Relaxed structures: F-43m GaP(110) on P213 RuSi(110)

3 cells of GaP(110) on 2 of RuSi(110), with [1-1-2] along [1-10]; the film is strained by −0.1% and −0.1% in the plane and +0.2% along its normal. The learned potential PET-MAD placed the film on the substrate, for up to three pairs of terminations. DFT then relaxed up to 6 Å on each side of the interface, with the rest of the substrate held and the rest of the film rigid, and the same atoms of each slab alone.

The strained slab of F-43m GaP(110) alone (30 Ga and 30 P atoms), relaxed in r2SCAN+rVV10:
60
Lattice="0 6.6485 0 -9.4023 0 0 0 0 30.72" pbc="T T F"
P -2.561 0.822 6.504
P -5.695 3.039 6.503
P -8.83 5.254 6.503
Ga -0.338 0.642 7.105
Ga -3.47 2.86 7.105
Ga -6.606 5.075 7.105
P -8.734 2.06 8.643
Ga -6.382 2.061 8.557
P -2.468 4.275 8.643
Ga -0.115 4.277 8.557
P -5.601 6.491 8.643
Ga -3.248 6.493 8.556
P -2.48 0.933 10.536
P -5.614 3.15 10.536
P -8.75 5.367 10.536
Ga -0.124 0.942 10.573
Ga -3.258 3.157 10.574
Ga -6.393 5.373 10.574
P -8.735 2.061 12.473
Ga -6.384 2.064 12.473
P -2.467 4.277 12.473
Ga -0.116 4.28 12.473
P -5.601 6.494 12.473
Ga -3.25 6.496 12.473
P -2.467 0.953 14.398
Ga -0.116 0.956 14.398
P -5.601 3.169 14.398
Ga -3.25 3.172 14.398
P -8.735 5.385 14.398
Ga -6.384 5.388 14.398
P -8.735 2.061 16.323
Ga -6.384 2.064 16.323
P -2.467 4.277 16.323
Ga -0.116 4.28 16.323
P -5.601 6.494 16.323
Ga -3.25 6.496 16.323
P -2.467 0.953 18.249
Ga -0.116 0.956 18.249
P -5.601 3.169 18.249
Ga -3.25 3.172 18.249
P -8.735 5.385 18.249
Ga -6.384 5.388 18.249
Ga -6.391 2.05 20.148
Ga -0.123 4.266 20.148
Ga -3.257 6.483 20.148
P -8.748 2.041 20.187
P -2.48 4.257 20.187
P -5.614 6.473 20.187
P -2.467 0.951 22.08
P -5.601 3.167 22.08
P -8.736 5.383 22.08
Ga -0.115 0.953 22.166
Ga -3.249 3.169 22.166
Ga -6.383 5.385 22.166
Ga -6.606 1.751 23.617
Ga -0.338 3.967 23.617
Ga -3.472 6.183 23.617
P -8.83 1.93 24.217
P -2.562 4.146 24.217
P -5.696 6.363 24.217
